Relaxed structures from a DFT study of S substituting for Si at the metastable form of the coincidence interface of Si-terminated NiSi2(111) with O-terminated α-quartz SiO2(0001)

They can include metastable forms and reference structures, such as a clean host or a free molecule. Learned potentials proposed many of the starting structures, and made any amorphous part.

A periodic cell (Ni37O48SSi93), relaxed in r2SCAN with the first 33 atoms held:
179
Lattice="9.52 3.2978 0 -7.616 6.5957 0 -0.1649 -0.3403 27.5244" pbc="T T T"
Si -4.725 6.438 22.574
Si 0.007 7.894 22.567
Si -1.216 3.281 22.749
Si 3.422 4.505 22.912
O 3.299 1.285 23.177
O 0.062 6.481 23.345
O -1.65 4.631 23.546
O 7.673 2.518 23.643
O -0.281 2.346 23.702
O 2.869 5.795 23.733
O -5.008 5.403 23.787
O 3.897 3.492 24.135
Si -0.904 5.771 24.498
Si 3.814 1.872 24.638
Si 0.181 2.374 25.287
Si 2.185 5.782 25.254
Si 0.182 8.958 25.283
Si -5.48 5.61 25.359
Si 5.989 5.664 25.499
Ni -1.783 7.681 25.869
Ni 2.107 1.283 26.104
Ni 4.049 4.513 26.11
Ni 0.314 4.602 26.08
Ni -1.708 1.211 26.214
Ni 2.094 7.889 26.163
Ni -3.618 4.494 26.277
Si 0.221 0.179 26.719
Si 5.904 3.304 26.705
Si 3.986 6.716 26.737
Si 2.149 3.438 26.804
Si -1.619 3.474 26.782
Si -3.626 6.698 26.785
Si 0.19 6.78 26.765
Si -1.546 8.133 0.69
Si 2.298 1.597 0.829
Si 4.203 4.818 0.814
Si 0.424 4.885 0.815
Si -1.508 1.582 0.895
Si -3.371 4.908 0.932
Si 2.285 8.181 0.865
Ni 6.112 3.724 1.611
Ni 4.215 7.04 1.598
Ni 0.365 7.083 1.646
Ni 0.397 0.49 1.669
Ni -1.468 3.779 1.684
Ni 2.31 3.783 1.698
Ni -3.42 7.101 1.678
Si 0.417 2.677 2.413
Si 4.207 2.678 2.41
Si 6.122 5.949 2.357
Si -5.318 5.962 2.371
Si -1.513 5.99 2.406
Si 2.286 5.992 2.369
Si 0.398 9.266 2.386
Si 6.112 3.757 3.928
Si 0.373 7.076 3.949
Si 4.199 7.067 3.925
Si 0.399 0.482 3.974
Si -1.499 3.781 3.974
Si 2.311 3.787 3.981
Si -3.413 7.094 3.966
Ni -5.308 5.96 4.72
Ni 2.286 6.006 4.721
Ni 6.099 5.961 4.694
Ni 0.398 9.261 4.734
Ni 0.411 2.682 4.755
Ni 4.216 2.688 4.759
Ni -1.531 5.983 4.753
Si -1.511 1.576 5.462
Si 2.315 1.567 5.505
Si -3.415 4.855 5.511
Si 0.39 4.896 5.488
Si 4.187 4.887 5.481
Si -1.51 8.18 5.534
Si 2.308 8.188 5.523
Si 6.084 5.957 7.034
Si 0.41 2.684 7.069
Si 4.215 2.68 7.085
Si -5.282 5.969 7.074
Si -1.53 6 7.08
Si 2.285 6.026 7.065
Si 0.405 9.267 7.069
Ni -1.52 1.571 7.747
Ni 2.333 1.567 7.81
Ni -3.401 4.831 7.848
Ni 0.383 4.928 7.785
Ni 4.155 4.888 7.784
Ni -1.508 8.186 7.873
Ni 2.331 8.217 7.86
Si 0.418 0.536 8.624
Si -1.477 3.754 8.569
Si 2.259 3.765 8.602
Si 6.078 3.8 8.576
Si -3.39 7.046 8.641
Si 4.201 7.06 8.649
Si 0.407 7.154 8.633
Si -1.537 1.541 10.07
Si 4.098 4.815 10.122
Si 0.364 5.095 10.107
Si 2.475 1.569 10.233
Si -3.337 4.774 10.237
Si 2.375 8.283 10.267
Si -1.574 8.281 10.4
Ni -1.338 3.699 10.831
Ni 2.093 3.901 10.84
Ni 6.091 3.934 10.81
Ni 0.445 0.596 10.892
Ni -3.311 6.89 10.9
Ni 4.231 7.051 10.924
Ni 0.452 7.279 10.9
Ni 4.112 2.692 11.358
Si 2.21 6.053 11.619
Si 7.977 2.855 11.695
Si -5.271 6.002 11.651
Si -1.331 5.993 11.679
Si 6.139 6.002 11.723
S 0.437 2.668 11.896
Ni 4.033 4.952 12.455
Si -1.454 3.021 13.126
Si 3.719 2.886 13.521
Si 8.047 4.023 13.777
Si -0.875 5.199 13.866
Si 3.936 6.354 14.045
O 4.668 1.881 14.433
O 2.334 2.929 14.431
O -0.152 0.11 14.536
O 0.618 5.003 14.537
O 2.935 7.565 14.459
O 6.795 4.128 14.855
O -1.742 6.103 14.88
O 5.214 6.445 15.046
Si 1.497 3.923 15.395
Si 2.188 8.693 15.383
Si -2.581 7.33 15.521
Si 6.168 5.324 15.769
O 0.834 8.068 15.995
O -3.9 6.645 16.141
O 0.503 3.04 16.339
O 2.582 4.775 16.279
O -2.148 2.917 16.363
O -6.359 5.851 16.57
O -1.692 7.976 16.71
O 5.213 4.586 16.831
Si -0.184 8.193 17.248
Si -0.833 3.163 17.271
Si -4.939 6.159 17.265
Si 3.716 4.608 17.446
O -0.827 4.651 17.881
O 7.529 3.035 17.976
O -4.462 4.806 18.037
O 3.488 3.205 18.179
O 2.462 0.75 18.326
O 0.236 7.04 18.296
O 3.627 5.872 18.433
O -0.908 2.082 18.458
Si -0.311 5.7 19.003
Si 7.935 4.079 19.146
Si 4.3 7.167 19.134
Si 3.003 2.016 19.155
O 3.103 8.019 19.773
O 0.917 5.068 19.858
O -1.598 6.091 19.885
O 4.273 1.563 20.045
O 1.743 2.552 20.001
O 6.624 4.442 20.038
O -0.455 0.17 20.092
O -4.169 3.397 20.265
Si 1.134 3.787 20.84
Si -2.44 7.074 20.843
Si 2.338 8.957 20.829
Si 5.903 5.429 21.115
O -0.345 3.497 21.406
O -3.444 6.076 21.646
O -6.086 6.46 21.706
O -1.384 7.94 21.726
O 1.328 8.004 21.654
O 4.649 4.749 21.89
O 2.16 4.012 22.053
O -2.577 2.566 22.262

A periodic cell (Ni37O48SSi93), relaxed in r2SCAN with the first 33 atoms held:
179
Lattice="9.52 3.2978 0 -7.616 6.5957 0 -0.1649 -0.3403 27.5244" pbc="T T T"
Si -4.725 6.438 22.574
Si 0.007 7.894 22.567
Si -1.216 3.281 22.749
Si 3.422 4.505 22.912
O 3.299 1.285 23.177
O 0.062 6.481 23.345
O -1.65 4.631 23.546
O 7.673 2.518 23.643
O -0.281 2.346 23.702
O 2.869 5.795 23.733
O -5.008 5.403 23.787
O 3.897 3.492 24.135
Si -0.904 5.771 24.498
Si 3.814 1.872 24.638
Si 0.181 2.374 25.287
Si 2.185 5.782 25.254
Si 0.182 8.958 25.283
Si -5.48 5.61 25.359
Si 5.989 5.664 25.499
Ni -1.783 7.681 25.869
Ni 2.107 1.283 26.104
Ni 4.049 4.513 26.11
Ni 0.314 4.602 26.08
Ni -1.708 1.211 26.214
Ni 2.094 7.889 26.163
Ni -3.618 4.494 26.277
Si 0.221 0.179 26.719
Si 5.904 3.304 26.705
Si 3.986 6.716 26.737
Si 2.149 3.438 26.804
Si -1.619 3.474 26.782
Si -3.626 6.698 26.785
Si 0.19 6.78 26.765
Si -1.545 8.128 0.688
Si 2.298 1.588 0.826
Si 4.202 4.814 0.815
Si 0.427 4.88 0.817
Si -1.51 1.579 0.894
Si -3.369 4.905 0.933
Si 2.29 8.177 0.864
Ni 6.11 3.717 1.607
Ni 4.219 7.034 1.604
Ni 0.368 7.081 1.645
Ni 0.392 0.486 1.668
Ni -1.464 3.777 1.686
Ni 2.311 3.769 1.696
Ni -3.417 7.098 1.683
Si 0.416 2.669 2.418
Si 4.208 2.674 2.417
Si 6.128 5.938 2.356
Si -5.32 5.961 2.362
Si -1.509 5.986 2.406
Si 2.286 5.98 2.36
Si 0.396 9.262 2.389
Si 6.111 3.745 3.928
Si 0.378 7.069 3.947
Si 4.205 7.052 3.927
Si 0.39 0.476 3.971
Si -1.492 3.774 3.977
Si 2.309 3.764 3.982
Si -3.409 7.089 3.97
Ni 6.119 5.942 4.689
Ni -5.316 5.959 4.703
Ni 2.285 5.977 4.699
Ni 0.389 9.255 4.74
Ni 0.408 2.671 4.767
Ni 4.22 2.683 4.778
Ni -1.519 5.978 4.754
Si -1.501 1.559 5.497
Si 2.317 1.561 5.505
Si -3.417 4.846 5.471
Si 0.392 4.882 5.504
Si 4.195 4.888 5.479
Si -1.509 8.166 5.549
Si 2.303 8.164 5.484
Si 6.117 5.935 7.031
Si -5.303 5.966 7.046
Si 2.28 5.978 7.043
Si 0.415 2.666 7.089
Si 4.218 2.678 7.109
Si -1.534 5.988 7.086
Si 0.391 9.238 7.08
Ni -1.486 1.538 7.804
Ni 2.33 1.564 7.814
Ni -3.424 4.823 7.771
Ni 0.377 4.897 7.817
Ni 4.183 4.903 7.78
Ni 2.313 8.158 7.783
Ni -1.52 8.163 7.896
Si -1.512 3.747 8.547
Si 0.449 0.459 8.604
Si 2.292 3.775 8.594
Si 6.088 3.783 8.597
Si 0.393 7.108 8.645
Si 4.195 7.077 8.646
Si -3.411 7.02 8.655
Si -3.385 4.781 10.139
Si 4.165 4.862 10.122
Si -1.424 1.514 10.151
Si 0.329 4.967 10.182
Si 2.287 8.187 10.156
Si 2.417 1.648 10.259
Si -1.635 8.227 10.455
Ni -1.499 3.716 10.788
Ni 2.167 3.922 10.829
Ni 6.134 3.921 10.818
Ni 0.517 0.459 10.852
Ni -3.444 6.866 10.912
Ni 4.191 7.128 10.922
Ni 0.386 7.201 10.909
Ni 4.133 2.703 11.378
Si 0.416 2.668 11.592
Si 2.193 6.053 11.636
Si 7.987 2.814 11.706
Si -1.424 5.971 11.687
Si 6.106 6.009 11.73
S -5.324 5.971 11.885
Ni 4.035 4.982 12.454
Si -1.401 3.042 13.084
Si 3.701 2.901 13.521
Si 8.07 4.03 13.753
Si -0.906 5.198 13.88
Si 3.92 6.344 14.078
O 2.286 2.949 14.383
O -0.133 0.126 14.528
O 4.632 1.911 14.463
O 2.921 7.554 14.482
O 0.591 5.036 14.565
O 6.828 4.149 14.846
O -1.766 6.127 14.882
O 5.208 6.442 15.06
Si 1.479 3.935 15.384
Si 2.183 8.707 15.382
Si -2.601 7.347 15.534
Si 6.182 5.326 15.766
O 0.817 8.094 15.982
O -3.917 6.66 16.158
O 0.503 3.046 16.342
O 2.597 4.763 16.254
O -2.15 2.928 16.377
O -6.374 5.855 16.582
O -1.704 7.988 16.719
O 5.225 4.57 16.817
Si -0.19 8.204 17.243
Si -0.831 3.168 17.277
Si -4.953 6.159 17.276
Si 3.727 4.593 17.428
O -0.82 4.655 17.889
O 7.526 3.043 17.976
O -4.471 4.801 18.034
O 3.489 3.189 18.157
O 0.239 7.048 18.285
O 2.452 0.74 18.351
O 3.635 5.855 18.42
O -0.904 2.086 18.464
Si -0.311 5.714 19.002
Si 7.942 4.079 19.147
Si 4.299 7.152 19.128
Si 2.998 2.019 19.154
O 3.102 7.995 19.779
O 0.911 5.091 19.872
O -1.604 6.112 19.874
O 1.74 2.575 19.99
O 6.636 4.434 20.049
O -0.442 0.162 20.08
O 4.265 1.578 20.056
O -4.165 3.386 20.257
Si 1.131 3.8 20.84
Si -2.444 7.084 20.843
Si 2.342 8.948 20.825
Si 5.907 5.424 21.116
O -0.346 3.5 21.406
O -3.442 6.079 21.646
O -6.083 6.455 21.701
O -1.385 7.943 21.73
O 1.327 8.005 21.654
O 4.65 4.748 21.891
O 2.158 4.013 22.055
O -2.578 2.567 22.266

A slab (Ni37O48SSi93, net moment 3.8 μB), relaxed in r2SCAN with the first 33 atoms held:
179
Lattice="9.52 3.2978 0 -7.616 6.5957 0 0 0 39.92" pbc="T T F"
Si -4.725 6.438 15.118
Si 0.007 7.894 15.111
Si -1.216 3.281 15.294
Si 3.422 4.505 15.457
O 3.299 1.285 15.722
O 0.062 6.481 15.89
O -1.65 4.631 16.091
O -0.281 2.346 16.247
O 0.057 9.114 16.187
O -5.008 5.403 16.331
O 2.869 5.795 16.277
O 3.897 3.492 16.68
Si -0.904 5.771 17.042
Si 3.814 1.872 17.183
Si 0.181 2.374 17.831
Si 2.185 5.782 17.799
Si 0.182 8.958 17.827
Si -5.48 5.61 17.904
Si 5.989 5.664 18.043
Ni -1.783 7.681 18.413
Ni 2.107 1.283 18.648
Ni 0.314 4.602 18.624
Ni 4.049 4.513 18.654
Ni 2.094 7.889 18.708
Ni -3.618 4.494 18.822
Ni 7.812 4.509 18.758
Si 5.904 3.304 19.25
Si 0.221 0.179 19.264
Si 2.149 3.438 19.348
Si -1.619 3.474 19.327
Si -3.626 6.698 19.329
Si 3.986 6.716 19.282
Si 0.19 6.78 19.31
O 2.369 9.024 6.498
O -2.163 7.374 6.633
O 0.92 4.121 6.866
O 5.605 5.746 6.884
O 2.717 2.308 7.579
O 7.406 3.977 7.664
O -0.723 0.844 8.047
Si 1.934 9.235 8.041
O 4.071 2.455 8.069
Si 1.759 3.573 8.132
Si -2.755 7.575 8.122
Si 6.478 5.286 8.164
O -3.749 6.404 8.602
O 0.892 8.163 8.633
O -2.022 3.091 8.764
O 2.733 4.646 8.854
O -6.349 6.037 9.072
O 0.669 3.002 9.191
O 5.406 4.818 9.29
O -1.659 7.823 9.287
Si -4.889 6.228 9.723
Si -0.811 3.176 9.827
Si -0.18 8.154 9.83
Si 3.93 4.666 9.936
O -0.832 4.638 10.508
O 7.408 2.966 10.63
O -4.493 4.938 10.627
O 2.664 0.953 10.653
O 3.831 3.349 10.87
O 3.707 5.946 10.897
O 0.284 7.015 10.875
O -1.078 2.08 10.984
Si 3.141 2.121 11.643
Si -0.283 5.693 11.583
Si 7.877 4.061 11.708
Si 4.318 7.216 11.66
O 3.104 8.003 12.362
O 1.821 2.611 12.457
O 0.936 5.096 12.48
O -1.554 6.093 12.496
O 4.263 1.534 12.647
O 9.081 3.495 12.614
O 6.616 4.41 12.678
O 5.37 6.72 12.802
Si 1.165 3.766 13.372
Si -2.433 7.061 13.414
Si 2.333 8.978 13.363
Si 5.896 5.461 13.666
O -0.311 3.441 13.963
O -3.429 6.056 14.233
O 1.32 8.035 14.207
O -6.096 6.474 14.271
O -1.41 7.941 14.333
O 4.643 4.796 14.465
O 2.167 3.958 14.629
O -2.599 2.599 14.845
Si -1.715 7.781 20.761
Si 2.129 1.244 20.898
Si 0.258 4.539 20.887
Si 4.039 4.471 20.884
Si 2.118 7.83 20.935
Si 7.846 4.529 20.963
Si -3.54 4.551 21.002
Ni 0.227 0.137 21.741
Ni -1.635 3.43 21.745
Ni 5.944 3.373 21.678
Ni -3.593 6.744 21.748
Ni 0.197 6.738 21.724
Ni 4.044 6.691 21.675
Ni 2.141 3.434 21.759
Si -5.489 5.611 22.441
Si 2.115 5.638 22.437
Si 5.955 5.598 22.413
Si 0.249 2.327 22.469
Si 4.036 2.326 22.463
Si -1.682 5.638 22.465
Si 0.229 8.92 22.461
Si 0.23 0.128 24.047
Si -1.664 3.432 24.034
Si 2.137 3.431 24.044
Si 5.943 3.408 23.995
Si -3.588 6.737 24.036
Si 0.202 6.733 24.028
Si 4.027 6.712 23.999
Ni 5.94 5.613 24.738
Ni 0.242 2.329 24.81
Ni 4.041 2.337 24.81
Ni -5.479 5.603 24.799
Ni -1.7 5.63 24.809
Ni 2.107 5.64 24.789
Ni 0.225 8.924 24.824
Si 4.029 4.54 25.527
Si 7.84 4.54 25.55
Si 2.145 1.217 25.559
Si -3.581 4.498 25.579
Si 0.206 4.534 25.563
Si -1.687 7.825 25.586
Si 2.133 7.825 25.581
Si 0.235 2.333 27.131
Si 4.037 2.325 27.141
Si -1.715 5.645 27.141
Si 2.102 5.644 27.132
Si 5.928 5.612 27.084
Si -5.457 5.598 27.152
Si 0.226 8.929 27.158
Ni 4.014 4.539 27.816
Ni 2.155 1.208 27.863
Ni -3.566 4.465 27.918
Ni 0.176 4.548 27.866
Ni 7.838 4.554 27.853
Ni -1.696 7.837 27.907
Ni 2.147 7.828 27.902
Si 0.238 0.153 28.629
Si 2.102 3.426 28.608
Si 5.928 3.451 28.659
Si -3.579 6.678 28.712
Si 4.033 6.706 28.745
Si 0.209 6.764 28.672
Si -1.676 3.423 28.766
Si 4.008 4.451 30.132
Si 7.846 4.558 30.197
Si 0.161 4.653 30.217
Si 2.259 1.227 30.293
Si 2.142 7.877 30.289
Si -3.553 4.397 30.367
Si -1.818 7.899 30.364
Ni 1.988 3.525 30.824
Ni 0.257 0.211 30.858
Ni 6.001 3.555 30.91
Ni 0.197 6.846 30.925
Ni -3.582 6.521 30.963
Ni 4.003 6.73 31.015
Ni -1.589 3.389 31.144
Ni 3.982 2.338 31.296
Si 0.171 8.982 31.707
Si 0.345 2.32 31.795
Si -5.551 5.653 31.824
Si -1.641 5.731 31.832
Si 1.98 5.724 31.796
Si 5.885 5.579 31.975
Ni 3.822 4.58 32.33
Si -0.335 0.323 33.108
Si 1.884 3.654 33.271
Si -0.509 4.276 33.317
Si -1.753 2.345 33.451
S -6.222 5.954 33.931

A slab (Ni37O48SSi93, net moment 3.8 μB), relaxed in r2SCAN with the first 33 atoms held:
179
Lattice="9.52 3.2978 0 -7.616 6.5957 0 0 0 39.92" pbc="T T F"
Si -4.725 6.438 15.118
Si 0.007 7.894 15.111
Si -1.216 3.281 15.294
Si 3.422 4.505 15.457
O 3.299 1.285 15.722
O 0.062 6.481 15.89
O -1.65 4.631 16.091
O -0.281 2.346 16.247
O 0.057 9.114 16.187
O -5.008 5.403 16.331
O 2.869 5.795 16.277
O 3.897 3.492 16.68
Si -0.904 5.771 17.042
Si 3.814 1.872 17.183
Si 0.181 2.374 17.831
Si 2.185 5.782 17.799
Si 0.182 8.958 17.827
Si -5.48 5.61 17.904
Si 5.989 5.664 18.043
Ni -1.783 7.681 18.413
Ni 2.107 1.283 18.648
Ni 0.314 4.602 18.624
Ni 4.049 4.513 18.654
Ni 2.094 7.889 18.708
Ni -3.618 4.494 18.822
Ni 7.812 4.509 18.758
Si 5.904 3.304 19.25
Si 0.221 0.179 19.264
Si 2.149 3.438 19.348
Si -1.619 3.474 19.327
Si -3.626 6.698 19.329
Si 3.986 6.716 19.282
Si 0.19 6.78 19.31
O 2.365 9.027 6.497
O -2.159 7.374 6.634
O 0.923 4.121 6.864
O 5.606 5.749 6.886
O 2.719 2.309 7.579
O 7.406 3.978 7.666
O -0.723 0.847 8.049
Si 1.934 9.238 8.04
O 4.074 2.457 8.067
Si 1.761 3.575 8.131
Si -2.752 7.577 8.122
Si 6.479 5.289 8.165
O -3.746 6.405 8.604
O 0.894 8.165 8.634
O -2.02 3.093 8.764
O 2.735 4.648 8.853
O -6.346 6.04 9.068
O 0.671 3.004 9.19
O 5.407 4.822 9.292
O -1.657 7.826 9.288
Si -4.888 6.229 9.723
Si -0.809 3.178 9.826
Si -0.178 8.157 9.831
Si 3.93 4.668 9.937
O -0.829 4.639 10.508
O 7.41 2.968 10.632
O -4.493 4.936 10.625
O 2.665 0.952 10.655
O 3.832 3.348 10.868
O 3.705 5.946 10.901
O 0.285 7.017 10.877
O -1.075 2.081 10.984
Si 3.14 2.122 11.643
Si -0.283 5.695 11.583
Si 7.876 4.065 11.709
Si 4.314 7.219 11.66
O 3.1 8.011 12.355
O 1.821 2.613 12.455
O 0.936 5.099 12.483
O -1.556 6.095 12.494
O 4.262 1.536 12.649
O 9.075 3.5 12.623
O 6.611 4.417 12.672
O 5.363 6.726 12.806
Si 1.165 3.767 13.372
Si -2.434 7.062 13.414
Si 2.331 8.98 13.363
Si 5.894 5.465 13.666
O -0.311 3.442 13.963
O -3.429 6.056 14.233
O 1.32 8.034 14.208
O -6.095 6.474 14.27
O -1.409 7.942 14.332
O 4.644 4.797 14.466
O 2.167 3.958 14.629
O -2.6 2.6 14.843
Si -1.713 7.781 20.763
Si 2.132 1.244 20.897
Si 0.259 4.534 20.886
Si 4.037 4.473 20.884
Si 2.122 7.832 20.937
Si 7.842 4.535 20.962
Si -3.536 4.554 21.003
Ni 0.224 0.142 21.732
Ni 5.941 3.377 21.675
Ni 0.204 6.734 21.714
Ni 4.049 6.696 21.678
Ni -1.637 3.433 21.759
Ni 2.144 3.43 21.762
Ni -3.589 6.744 21.751
Si -5.491 5.619 22.435
Si 2.119 5.636 22.431
Si 5.955 5.596 22.42
Si 0.227 8.919 22.444
Si 0.25 2.328 22.473
Si 4.039 2.326 22.47
Si -1.676 5.644 22.465
Si 0.218 0.139 24.039
Si -1.665 3.436 24.048
Si 2.144 3.426 24.047
Si 5.937 3.409 23.993
Si -3.582 6.737 24.039
Si 0.216 6.728 24.018
Si 4.034 6.722 24.004
Ni 0.241 2.334 24.821
Ni 4.05 2.329 24.82
Ni -5.495 5.624 24.785
Ni -1.682 5.645 24.813
Ni 2.127 5.637 24.778
Ni 5.935 5.608 24.759
Ni 0.217 8.918 24.789
Si -3.582 4.518 25.532
Si 4.029 4.525 25.548
Si 7.843 4.524 25.542
Si 2.147 1.232 25.576
Si 0.221 4.542 25.559
Si -1.678 7.833 25.611
Si 2.121 7.827 25.559
Si 0.24 2.344 27.146
Si -5.477 5.634 27.134
Si 2.12 5.629 27.124
Si 5.931 5.607 27.106
Si -1.689 5.657 27.148
Si 0.218 8.921 27.135
Si 4.054 2.316 27.16
Ni -3.577 4.51 27.824
Ni 4.019 4.506 27.848
Ni 7.846 4.525 27.833
Ni 2.153 1.238 27.885
Ni 0.207 4.562 27.861
Ni 2.123 7.825 27.86
Ni -1.671 7.839 27.952
Si 0.243 0.142 28.647
Si -1.68 3.419 28.647
Si 4.034 6.711 28.634
Si 2.087 3.442 28.708
Si 5.954 3.444 28.734
Si -3.571 6.694 28.717
Si 0.217 6.752 28.736
Si -3.569 4.448 30.222
Si 4.003 4.433 30.173
Si 7.899 4.52 30.206
Si 2.148 7.857 30.223
Si 2.253 1.277 30.311
Si 0.165 4.644 30.25
Si -1.741 7.876 30.488
Ni 0.312 0.168 30.879
Ni -1.65 3.404 30.895
Ni 4.044 6.702 30.859
Ni 1.934 3.557 30.988
Ni 6.043 3.565 30.999
Ni -3.584 6.539 30.969
Ni 0.224 6.83 31.012
Ni 4.004 2.341 31.351
Si -1.658 5.584 31.806
Si 0.29 9.024 31.845
Si -5.481 5.567 31.911
Si 2.057 5.83 31.882
Si 0.267 2.245 32.015
Si 5.934 5.658 32.008
Ni 3.854 4.608 32.391
Si 2.667 2.749 33.074
Si -1.67 3.062 33.226
Si -7.388 6.597 33.252
Si 3.976 6.782 33.301
S -1.468 5.111 33.904

A slab (Ni37O48Si94, net moment 3.8 μB), relaxed in r2SCAN with the first 33 atoms held:
179
Lattice="9.52 3.2978 0 -7.616 6.5957 0 0 0 39.92" pbc="T T F"
Si -4.725 6.438 15.118
Si 0.007 7.894 15.111
Si -1.216 3.281 15.294
Si 3.422 4.505 15.457
O 3.299 1.285 15.722
O 0.062 6.481 15.89
O -1.65 4.631 16.091
O -0.281 2.346 16.247
O 0.057 9.114 16.187
O -5.008 5.403 16.331
O 2.869 5.795 16.277
O 3.897 3.492 16.68
Si -0.904 5.771 17.042
Si 3.814 1.872 17.183
Si 0.181 2.374 17.831
Si 2.185 5.782 17.799
Si 0.182 8.958 17.827
Si -5.48 5.61 17.904
Si 5.989 5.664 18.043
Ni -1.783 7.681 18.413
Ni 2.107 1.283 18.648
Ni 0.314 4.602 18.624
Ni 4.049 4.513 18.654
Ni 2.094 7.889 18.708
Ni -3.618 4.494 18.822
Ni 7.812 4.509 18.758
Si 5.904 3.304 19.25
Si 0.221 0.179 19.264
Si 2.149 3.438 19.348
Si -1.619 3.474 19.327
Si -3.626 6.698 19.329
Si 3.986 6.716 19.282
Si 0.19 6.78 19.31
O 2.37 9.021 6.5
O -2.163 7.374 6.633
O 0.914 4.114 6.867
O 5.606 5.745 6.881
O 2.712 2.302 7.582
O 7.407 3.975 7.661
O -0.723 0.842 8.048
Si 1.933 9.233 8.041
O 4.068 2.451 8.068
Si 1.756 3.569 8.133
Si -2.757 7.572 8.121
Si 6.478 5.284 8.161
O -3.751 6.4 8.601
O 0.889 8.161 8.632
O -2.024 3.088 8.764
O 2.731 4.642 8.852
O -6.351 6.034 9.074
O 0.667 2.999 9.194
O 5.404 4.813 9.285
O -1.662 7.82 9.287
Si -4.891 6.227 9.723
Si -0.814 3.175 9.828
Si -0.182 8.152 9.829
Si 3.928 4.663 9.934
O -0.835 4.637 10.508
O 7.405 2.964 10.628
O -4.492 4.937 10.629
O 2.664 0.951 10.652
O 3.83 3.348 10.87
O 3.708 5.945 10.893
O 0.282 7.014 10.876
O -1.083 2.08 10.986
Si 3.141 2.119 11.642
Si -0.283 5.691 11.583
Si 7.878 4.057 11.707
Si 4.322 7.212 11.659
O 3.11 7.994 12.37
O 1.823 2.608 12.459
O 0.938 5.093 12.477
O -1.551 6.09 12.5
O 4.265 1.531 12.645
O 9.088 3.489 12.605
O 6.621 4.4 12.685
O 5.377 6.712 12.795
Si 1.166 3.764 13.371
Si -2.432 7.059 13.414
Si 2.336 8.975 13.362
Si 5.899 5.457 13.666
O -0.311 3.441 13.963
O -3.43 6.055 14.233
O 1.318 8.036 14.206
O -6.096 6.474 14.271
O -1.41 7.941 14.334
O 4.644 4.796 14.465
O 2.167 3.959 14.629
O -2.599 2.598 14.846
Si -1.712 7.778 20.763
Si 2.132 1.237 20.896
Si 0.26 4.529 20.887
Si 4.04 4.467 20.883
Si 2.122 7.826 20.936
Si -3.536 4.549 21.004
Si 7.846 4.528 20.962
Ni 0.226 0.134 21.735
Ni 5.945 3.372 21.673
Ni 0.204 6.729 21.714
Ni 4.05 6.69 21.672
Ni -1.635 3.427 21.753
Ni 2.146 3.422 21.757
Ni -3.59 6.741 21.75
Si -5.489 5.61 22.438
Si 2.122 5.628 22.426
Si 5.957 5.592 22.418
Si 0.228 8.914 22.448
Si 0.252 2.321 22.47
Si 4.043 2.322 22.469
Si -1.676 5.637 22.464
Si 0.225 0.128 24.042
Si -1.661 3.425 24.042
Si 2.152 3.41 24.042
Si 5.947 3.401 23.99
Si -3.578 6.728 24.038
Si 0.221 6.719 24.019
Si 4.036 6.708 23.998
Ni 0.244 2.327 24.817
Ni 4.061 2.323 24.82
Ni -5.489 5.608 24.789
Ni -1.68 5.631 24.804
Ni 2.131 5.617 24.77
Ni 5.938 5.601 24.751
Ni 0.223 8.909 24.802
Si -3.575 4.504 25.542
Si 7.845 4.52 25.539
Si 2.153 1.222 25.565
Si 0.225 4.534 25.563
Si 4.035 4.519 25.554
Si -1.673 7.816 25.612
Si 2.125 7.805 25.556
Si 0.247 2.333 27.138
Si -5.476 5.613 27.132
Si -1.684 5.639 27.135
Si 2.125 5.61 27.114
Si 5.937 5.598 27.095
Si 0.221 8.906 27.14
Si 4.066 2.317 27.153
Ni -3.565 4.492 27.84
Ni 7.851 4.523 27.837
Ni 2.171 1.236 27.873
Ni 0.212 4.546 27.873
Ni 4.027 4.513 27.871
Ni 2.116 7.788 27.861
Ni -1.67 7.815 27.958
Si 0.262 0.118 28.587
Si -1.665 3.403 28.683
Si 2.105 3.432 28.695
Si 5.961 3.432 28.698
Si -3.577 6.688 28.728
Si 4.032 6.713 28.667
Si 0.212 6.733 28.756
Si -3.549 4.449 30.184
Si 4.049 4.436 30.207
Si 7.945 4.509 30.199
Si 0.193 4.607 30.241
Si 2.111 7.813 30.23
Si 2.248 1.292 30.299
Si -1.743 7.861 30.44
Ni -7.266 6.713 30.784
Ni 6.082 3.529 30.947
Ni 4.021 6.737 30.93
Ni -1.59 3.372 30.986
Ni 1.983 3.539 30.971
Ni -3.616 6.543 31.016
Ni 0.181 6.783 31.064
Ni 4.038 2.354 31.357
Si 5.991 5.651 31.72
Si -1.7 5.566 31.791
Si 2.026 5.722 31.776
Si 0.317 9.017 31.815
Si 0.275 2.202 31.896
Si -5.561 5.582 31.927
Ni 3.877 4.711 32.451
Si 2.732 2.796 33.096
Si 0.188 0.105 33.198
Si -2.241 3.702 33.398
Si 4.676 6.833 33.379
Si -3.601 5.907 33.454
